Relaxed structures from a DFT study of O at the (10-12)[1-210] symmetric tilt grain boundary in hcp Ru

They can include metastable forms and reference structures, such as a clean host or a free molecule. Learned potentials proposed many of the starting structures, and made any amorphous part.

A slab (1 O and 128 Ru atoms), relaxed in r2SCAN with the first 24 atoms held:
129
Lattice="5.4082 6.3328 0 -5.4082 6.3328 0 0 0 37.48" pbc="T T F"
Ru -1.355 2.979 18.369
Ru 1.349 2.979 18.369
Ru -1.355 9.312 18.369
Ru 1.349 9.312 18.369
Ru -4.059 5.704 19.002
Ru -1.355 5.704 19.002
Ru 1.349 5.704 19.002
Ru 4.053 5.704 19.002
Ru -0.003 1.263 20.306
Ru -2.707 3.853 20.322
Ru -0.003 3.853 20.322
Ru 2.701 3.853 20.322
Ru -2.707 7.596 20.306
Ru -0.003 7.596 20.306
Ru 2.701 7.596 20.306
Ru -0.003 10.186 20.322
Ru -4.059 5.711 21.623
Ru -1.355 5.711 21.623
Ru 1.349 5.712 21.623
Ru 4.053 5.711 21.623
Ru -1.355 2.977 22.276
Ru 1.349 2.977 22.276
Ru -1.355 9.31 22.276
Ru 1.349 9.31 22.276
Ru -4.058 6.785 6.492
Ru -1.354 6.785 6.492
Ru 1.351 6.785 6.492
Ru 4.055 6.785 6.492
Ru 0 2.439 7.447
Ru -2.704 8.771 7.447
Ru 0 8.771 7.447
Ru 2.704 8.771 7.447
Ru -2.705 5.085 7.915
Ru -0.001 5.085 7.915
Ru 2.704 5.085 7.915
Ru -0.001 11.418 7.915
Ru -4.057 7.071 8.951
Ru -1.353 7.071 8.951
Ru 1.351 7.071 8.951
Ru 4.055 7.071 8.951
Ru -1.352 3.335 9.516
Ru 1.352 3.335 9.515
Ru -1.352 9.668 9.516
Ru 1.352 9.668 9.516
Ru -2.705 5.329 10.546
Ru -0.001 5.329 10.546
Ru 2.703 5.329 10.546
Ru -0.001 11.662 10.546
Ru -0.001 1.598 11.075
Ru -2.705 7.931 11.075
Ru -0.001 7.931 11.075
Ru 2.703 7.931 11.075
Ru -1.353 3.615 12.141
Ru 1.351 3.615 12.141
Ru -1.353 9.948 12.141
Ru 1.351 9.948 12.141
Ru -4.058 6.197 12.646
Ru -1.353 6.197 12.646
Ru 1.351 6.197 12.646
Ru 4.055 6.197 12.646
Ru -0.002 1.873 13.7
Ru -2.706 8.206 13.7
Ru -0.002 8.206 13.7
Ru 2.702 8.206 13.7
Ru -2.706 4.468 14.235
Ru -0.002 4.468 14.235
Ru 2.702 4.468 14.235
Ru -0.002 10.801 14.235
Ru -4.059 6.483 15.286
Ru -1.355 6.483 15.286
Ru 1.35 6.483 15.286
Ru 4.054 6.483 15.286
Ru -1.354 2.739 15.786
Ru 1.35 2.739 15.787
Ru -1.354 9.072 15.787
Ru 1.35 9.072 15.787
Ru -2.706 4.729 16.863
Ru -0.002 4.73 16.863
Ru 2.702 4.73 16.863
Ru -0.002 11.062 16.863
Ru -0.003 0.981 17.398
Ru -2.707 7.313 17.398
Ru -0.003 7.313 17.398
Ru 2.701 7.313 17.398
Ru -0.002 0.982 23.231
Ru -2.708 7.315 23.231
Ru -0.002 7.313 23.232
Ru 2.7 7.313 23.232
Ru -2.707 4.731 23.768
Ru -0.003 4.73 23.767
Ru 2.703 4.73 23.768
Ru -0.002 11.064 23.768
Ru -1.354 2.742 24.861
Ru 1.35 2.741 24.854
Ru -1.355 9.075 24.861
Ru 1.35 9.074 24.86
Ru -4.059 6.489 25.332
Ru -1.355 6.487 25.331
Ru 1.35 6.494 25.332
Ru 4.055 6.487 25.331
Ru -2.705 4.472 26.397
Ru -0.002 4.472 26.396
Ru 2.702 4.472 26.395
Ru -0.004 10.805 26.397
Ru -0.004 1.869 26.941
Ru -2.704 8.202 26.941
Ru -0.005 8.189 26.941
Ru 2.705 8.188 26.941
Ru -4.057 6.212 27.968
Ru -1.345 6.196 27.967
Ru 1.35 6.198 27.971
Ru 4.047 6.196 27.968
Ru -1.343 3.616 28.53
Ru 1.349 3.587 28.51
Ru -1.366 9.949 28.529
Ru 1.35 9.944 28.523
Ru 0.002 1.616 29.582
Ru -2.71 7.949 29.581
Ru -0.018 7.975 29.572
Ru 2.719 7.975 29.573
Ru -2.698 5.316 30.03
Ru -0.008 11.648 30.03
Ru 0.021 5.334 30.065
Ru 2.682 5.334 30.065
Ru -1.412 3.293 30.995
Ru 1.351 3.287 30.991
Ru -1.295 9.625 30.994
Ru 1.351 9.666 30.985
O 1.35 5.198 31.608

A slab (1 O and 128 Ru atoms), relaxed in r2SCAN with the first 24 atoms held:
129
Lattice="5.4082 6.3328 0 -5.4082 6.3328 0 0 0 37.48" pbc="T T F"
Ru -1.355 2.979 18.369
Ru 1.349 2.979 18.369
Ru -1.355 9.312 18.369
Ru 1.349 9.312 18.369
Ru -4.059 5.704 19.002
Ru -1.355 5.704 19.002
Ru 1.349 5.704 19.002
Ru 4.053 5.704 19.002
Ru -0.003 1.263 20.306
Ru -2.707 3.853 20.322
Ru -0.003 3.853 20.322
Ru 2.701 3.853 20.322
Ru -2.707 7.596 20.306
Ru -0.003 7.596 20.306
Ru 2.701 7.596 20.306
Ru -0.003 10.186 20.322
Ru -4.059 5.711 21.623
Ru -1.355 5.711 21.623
Ru 1.349 5.712 21.623
Ru 4.053 5.711 21.623
Ru -1.355 2.977 22.276
Ru 1.349 2.977 22.276
Ru -1.355 9.31 22.276
Ru 1.349 9.31 22.276
Ru -4.067 6.782 6.492
Ru -1.363 6.782 6.492
Ru 1.341 6.782 6.492
Ru 4.045 6.782 6.492
Ru -0.009 2.436 7.447
Ru -2.713 8.769 7.447
Ru -0.009 8.769 7.447
Ru 2.695 8.769 7.447
Ru -2.714 5.083 7.915
Ru -0.009 5.083 7.915
Ru 2.695 5.083 7.915
Ru -0.01 11.416 7.915
Ru -4.066 7.069 8.951
Ru -1.361 7.069 8.951
Ru 1.343 7.069 8.951
Ru 4.047 7.069 8.951
Ru -1.361 3.333 9.515
Ru 1.343 3.333 9.515
Ru -1.361 9.665 9.515
Ru 1.343 9.665 9.515
Ru -2.713 5.327 10.546
Ru -0.008 5.327 10.546
Ru 2.696 5.327 10.546
Ru -0.008 11.66 10.546
Ru -0.008 1.596 11.075
Ru -2.712 7.929 11.075
Ru -0.008 7.929 11.075
Ru 2.696 7.929 11.075
Ru -1.36 3.613 12.141
Ru 1.344 3.613 12.141
Ru -1.36 9.946 12.141
Ru 1.344 9.946 12.141
Ru -4.064 6.195 12.646
Ru -1.36 6.195 12.646
Ru 1.344 6.195 12.646
Ru 4.049 6.195 12.646
Ru -0.007 1.872 13.7
Ru -2.711 8.204 13.7
Ru -0.007 8.204 13.7
Ru 2.697 8.204 13.7
Ru -2.711 4.467 14.235
Ru -0.007 4.467 14.235
Ru 2.697 4.467 14.235
Ru -0.007 10.799 14.235
Ru -4.062 6.482 15.286
Ru -1.358 6.482 15.286
Ru 1.346 6.482 15.286
Ru 4.05 6.482 15.286
Ru -1.358 2.739 15.786
Ru 1.346 2.739 15.787
Ru -1.358 9.072 15.787
Ru 1.347 9.071 15.786
Ru -2.708 4.729 16.862
Ru -0.004 4.729 16.863
Ru 2.7 4.729 16.862
Ru -0.004 11.062 16.862
Ru -0.004 0.98 17.398
Ru -2.708 7.313 17.399
Ru -0.004 7.313 17.398
Ru 2.7 7.313 17.399
Ru -0.002 0.983 23.231
Ru -2.707 7.312 23.234
Ru -0.002 7.315 23.227
Ru 2.703 7.312 23.235
Ru -2.706 4.731 23.765
Ru -0.001 4.73 23.761
Ru 2.704 4.731 23.764
Ru -0.001 11.065 23.765
Ru -1.353 2.742 24.86
Ru 1.352 2.742 24.86
Ru -1.353 9.073 24.862
Ru 1.351 9.072 24.862
Ru -4.057 6.488 25.333
Ru -1.355 6.489 25.332
Ru 1.354 6.488 25.332
Ru 4.057 6.488 25.333
Ru -2.699 4.465 26.398
Ru 0 4.488 26.382
Ru 2.699 4.465 26.398
Ru 0 10.802 26.394
Ru 0.001 1.866 26.95
Ru -2.702 8.191 26.946
Ru 0.001 8.195 26.938
Ru 2.704 8.191 26.946
Ru -4.056 6.207 27.972
Ru -1.359 6.194 27.968
Ru 1.362 6.195 27.968
Ru 4.06 6.208 27.972
Ru -1.357 3.617 28.549
Ru 1.36 3.618 28.548
Ru -1.358 9.941 28.518
Ru 1.36 9.94 28.518
Ru 0.003 1.588 29.507
Ru -2.708 7.959 29.589
Ru 0.002 7.954 29.578
Ru 2.71 7.959 29.59
Ru -2.711 5.302 30.045
Ru 2.719 5.301 30.044
Ru 0.004 5.377 29.992
Ru 0.003 11.627 30.021
Ru -1.368 9.648 30.981
Ru 1.374 9.65 30.98
Ru -1.433 3.314 31.056
Ru 1.438 3.315 31.057
O 0.003 3.215 32.267

A slab (1 O and 127 Ru atoms), relaxed in r2SCAN with the first 24 atoms held:
128
Lattice="5.4082 6.3328 0 -5.4082 6.3328 0 0 0 37.48" pbc="T T F"
Ru -1.355 2.979 18.369
Ru 1.349 2.979 18.369
Ru -1.355 9.312 18.369
Ru 1.349 9.312 18.369
Ru -4.059 5.704 19.002
Ru -1.355 5.704 19.002
Ru 1.349 5.704 19.002
Ru 4.053 5.704 19.002
Ru -0.003 1.263 20.306
Ru -2.707 3.853 20.322
Ru -0.003 3.853 20.322
Ru 2.701 3.853 20.322
Ru -2.707 7.596 20.306
Ru -0.003 7.596 20.306
Ru 2.701 7.596 20.306
Ru -0.003 10.186 20.322
Ru -4.059 5.711 21.623
Ru -1.355 5.711 21.623
Ru 1.349 5.712 21.623
Ru 4.053 5.711 21.623
Ru -1.355 2.977 22.276
Ru 1.349 2.977 22.276
Ru -1.355 9.31 22.276
Ru 1.349 9.31 22.276
Ru -4.058 6.784 6.492
Ru -1.354 6.784 6.492
Ru 1.35 6.784 6.492
Ru 4.055 6.784 6.492
Ru 0 2.438 7.447
Ru -2.704 8.771 7.447
Ru 0 8.771 7.447
Ru 2.704 8.771 7.447
Ru -2.705 5.084 7.916
Ru -0.001 5.085 7.916
Ru 2.704 5.084 7.916
Ru -0.001 11.417 7.916
Ru -4.057 7.07 8.952
Ru -1.353 7.07 8.952
Ru 1.351 7.07 8.952
Ru 4.055 7.07 8.952
Ru -1.352 3.334 9.516
Ru 1.352 3.334 9.516
Ru -1.352 9.667 9.516
Ru 1.352 9.667 9.516
Ru -2.705 5.328 10.547
Ru -0.001 5.328 10.547
Ru 2.703 5.328 10.547
Ru -0.001 11.661 10.547
Ru -0.001 1.597 11.076
Ru -2.705 7.93 11.076
Ru -0.001 7.93 11.076
Ru 2.703 7.93 11.076
Ru -1.353 3.614 12.141
Ru 1.351 3.614 12.141
Ru -1.353 9.947 12.141
Ru 1.351 9.947 12.141
Ru -4.058 6.196 12.646
Ru -1.354 6.196 12.646
Ru 1.351 6.196 12.646
Ru 4.055 6.196 12.646
Ru -0.002 1.873 13.701
Ru -2.706 8.205 13.701
Ru -0.002 8.205 13.701
Ru 2.702 8.205 13.701
Ru -2.706 4.467 14.236
Ru -0.002 4.467 14.236
Ru 2.702 4.467 14.236
Ru -0.002 10.8 14.236
Ru -4.059 6.483 15.286
Ru -1.354 6.483 15.286
Ru 1.35 6.483 15.286
Ru 4.054 6.483 15.286
Ru -1.354 2.739 15.787
Ru 1.35 2.739 15.787
Ru -1.354 9.072 15.787
Ru 1.35 9.072 15.787
Ru -2.706 4.73 16.863
Ru -0.002 4.73 16.863
Ru 2.702 4.73 16.863
Ru -0.002 11.063 16.863
Ru -0.003 0.981 17.398
Ru -2.707 7.314 17.398
Ru -0.003 7.314 17.399
Ru 2.701 7.314 17.399
Ru -0.005 0.978 23.237
Ru -2.707 7.316 23.225
Ru 0 7.31 23.237
Ru 2.701 7.303 23.249
Ru -2.706 4.722 23.772
Ru -0.004 4.73 23.762
Ru 2.702 4.724 23.77
Ru 0 11.063 23.762
Ru -1.351 2.734 24.865
Ru 1.347 2.739 24.852
Ru -1.352 9.072 24.852
Ru 1.346 9.066 24.865
Ru -4.061 6.483 25.326
Ru -1.352 6.483 25.326
Ru 1.345 6.485 25.345
Ru 4.059 6.485 25.344
Ru -2.706 4.465 26.386
Ru -0.002 4.46 26.396
Ru 2.702 4.481 26.408
Ru -0.003 10.793 26.396
Ru -2.706 8.202 26.943
Ru 2.702 8.17 26.945
Ru 0 1.862 26.962
Ru -0.004 8.194 26.961
Ru -4.039 6.204 27.953
Ru -1.373 6.203 27.953
Ru 1.389 6.184 27.991
Ru 4.016 6.184 27.99
Ru -1.345 3.597 28.526
Ru 1.349 3.596 28.511
Ru -1.353 9.929 28.511
Ru 1.34 9.93 28.526
Ru -2.705 7.928 29.489
Ru 2.703 7.962 29.51
Ru 0.005 1.611 29.608
Ru -0.007 7.943 29.607
Ru -2.705 5.28 30.007
Ru -0.041 5.307 30.012
Ru 0.038 11.64 30.012
Ru -1.336 3.309 30.985
Ru 1.239 3.343 30.997
Ru 1.336 9.642 30.984
Ru -1.241 9.675 30.997
O 2.703 3.336 32.164

A slab (1 O and 127 Ru atoms), relaxed in r2SCAN with the first 24 atoms held:
128
Lattice="5.4082 6.3328 0 -5.4082 6.3328 0 0 0 37.48" pbc="T T F"
Ru -1.355 2.979 18.369
Ru 1.349 2.979 18.369
Ru -1.355 9.312 18.369
Ru 1.349 9.312 18.369
Ru -4.059 5.704 19.002
Ru -1.355 5.704 19.002
Ru 1.349 5.704 19.002
Ru 4.053 5.704 19.002
Ru -0.003 1.263 20.306
Ru -2.707 3.853 20.322
Ru -0.003 3.853 20.322
Ru 2.701 3.853 20.322
Ru -2.707 7.596 20.306
Ru -0.003 7.596 20.306
Ru 2.701 7.596 20.306
Ru -0.003 10.186 20.322
Ru -4.059 5.711 21.623
Ru -1.355 5.711 21.623
Ru 1.349 5.712 21.623
Ru 4.053 5.711 21.623
Ru -1.355 2.977 22.276
Ru 1.349 2.977 22.276
Ru -1.355 9.31 22.276
Ru 1.349 9.31 22.276
Ru -4.053 6.787 6.492
Ru -1.349 6.787 6.492
Ru 1.355 6.787 6.492
Ru 4.059 6.787 6.492
Ru 0.005 2.441 7.447
Ru -2.699 8.773 7.447
Ru 0.005 8.773 7.447
Ru 2.709 8.773 7.447
Ru -2.7 5.087 7.915
Ru 0.004 5.087 7.915
Ru 2.708 5.087 7.915
Ru 0.004 11.42 7.915
Ru -4.053 7.073 8.951
Ru -1.349 7.073 8.951
Ru 1.355 7.073 8.951
Ru 4.059 7.073 8.951
Ru -1.348 3.336 9.515
Ru 1.356 3.337 9.515
Ru -1.348 9.669 9.515
Ru 1.356 9.669 9.515
Ru -2.701 5.331 10.546
Ru 0.003 5.331 10.546
Ru 2.707 5.331 10.546
Ru 0.003 11.664 10.546
Ru 0.003 1.599 11.075
Ru -2.701 7.932 11.075
Ru 0.003 7.932 11.075
Ru 2.707 7.932 11.075
Ru -1.35 3.616 12.141
Ru 1.354 3.616 12.141
Ru -1.35 9.949 12.141
Ru 1.354 9.949 12.141
Ru -4.054 6.198 12.646
Ru -1.35 6.198 12.646
Ru 1.354 6.198 12.646
Ru 4.058 6.198 12.645
Ru 0.001 1.874 13.7
Ru -2.704 8.207 13.701
Ru 0.001 8.207 13.7
Ru 2.705 8.207 13.7
Ru -2.703 4.469 14.235
Ru 0.001 4.469 14.235
Ru 2.705 4.469 14.235
Ru 0.001 10.802 14.235
Ru -4.057 6.484 15.286
Ru -1.352 6.484 15.286
Ru 1.351 6.484 15.286
Ru 4.056 6.484 15.286
Ru -1.353 2.74 15.787
Ru 1.352 2.74 15.787
Ru -1.353 9.073 15.787
Ru 1.351 9.073 15.787
Ru -2.705 4.73 16.863
Ru -0.001 4.73 16.863
Ru 2.704 4.731 16.863
Ru -0.001 11.063 16.863
Ru -0.002 0.981 17.399
Ru -2.706 7.314 17.398
Ru -0.002 7.314 17.399
Ru 2.702 7.314 17.398
Ru -0.004 0.98 23.232
Ru -2.707 7.316 23.232
Ru -0.001 7.313 23.239
Ru 2.7 7.316 23.229
Ru -2.705 4.732 23.764
Ru -0.001 4.734 23.759
Ru 2.702 4.73 23.768
Ru 0 11.066 23.762
Ru -1.35 2.741 24.857
Ru 1.35 2.742 24.858
Ru -1.353 9.078 24.861
Ru 1.353 9.081 24.856
Ru -4.06 6.482 25.344
Ru -1.353 6.485 25.331
Ru 4.057 6.492 25.339
Ru 1.351 6.484 25.354
Ru -2.706 4.472 26.38
Ru 0.002 4.47 26.385
Ru 2.71 4.479 26.4
Ru -0.011 10.793 26.403
Ru -0.007 1.861 26.93
Ru -2.696 8.197 26.942
Ru -0.006 8.213 26.939
Ru 2.707 8.192 26.931
Ru -4.042 6.207 27.99
Ru -1.337 6.227 27.966
Ru 1.334 6.236 28.017
Ru 4.055 6.189 27.981
Ru -1.351 3.629 28.501
Ru 1.359 3.618 28.505
Ru 1.353 9.946 28.495
Ru -1.352 9.973 28.568
Ru -2.735 7.94 29.512
Ru 2.761 7.928 29.515
Ru -0.017 1.633 29.571
Ru -0.051 7.861 29.707
Ru -0.027 5.265 30.039
Ru 2.678 5.319 30.006
Ru -2.657 5.353 30.016
Ru 0.047 11.669 29.988
Ru -1.408 3.321 30.958
Ru 1.3 3.326 30.973
Ru 1.32 9.617 30.959
O 0.138 8.353 31.591
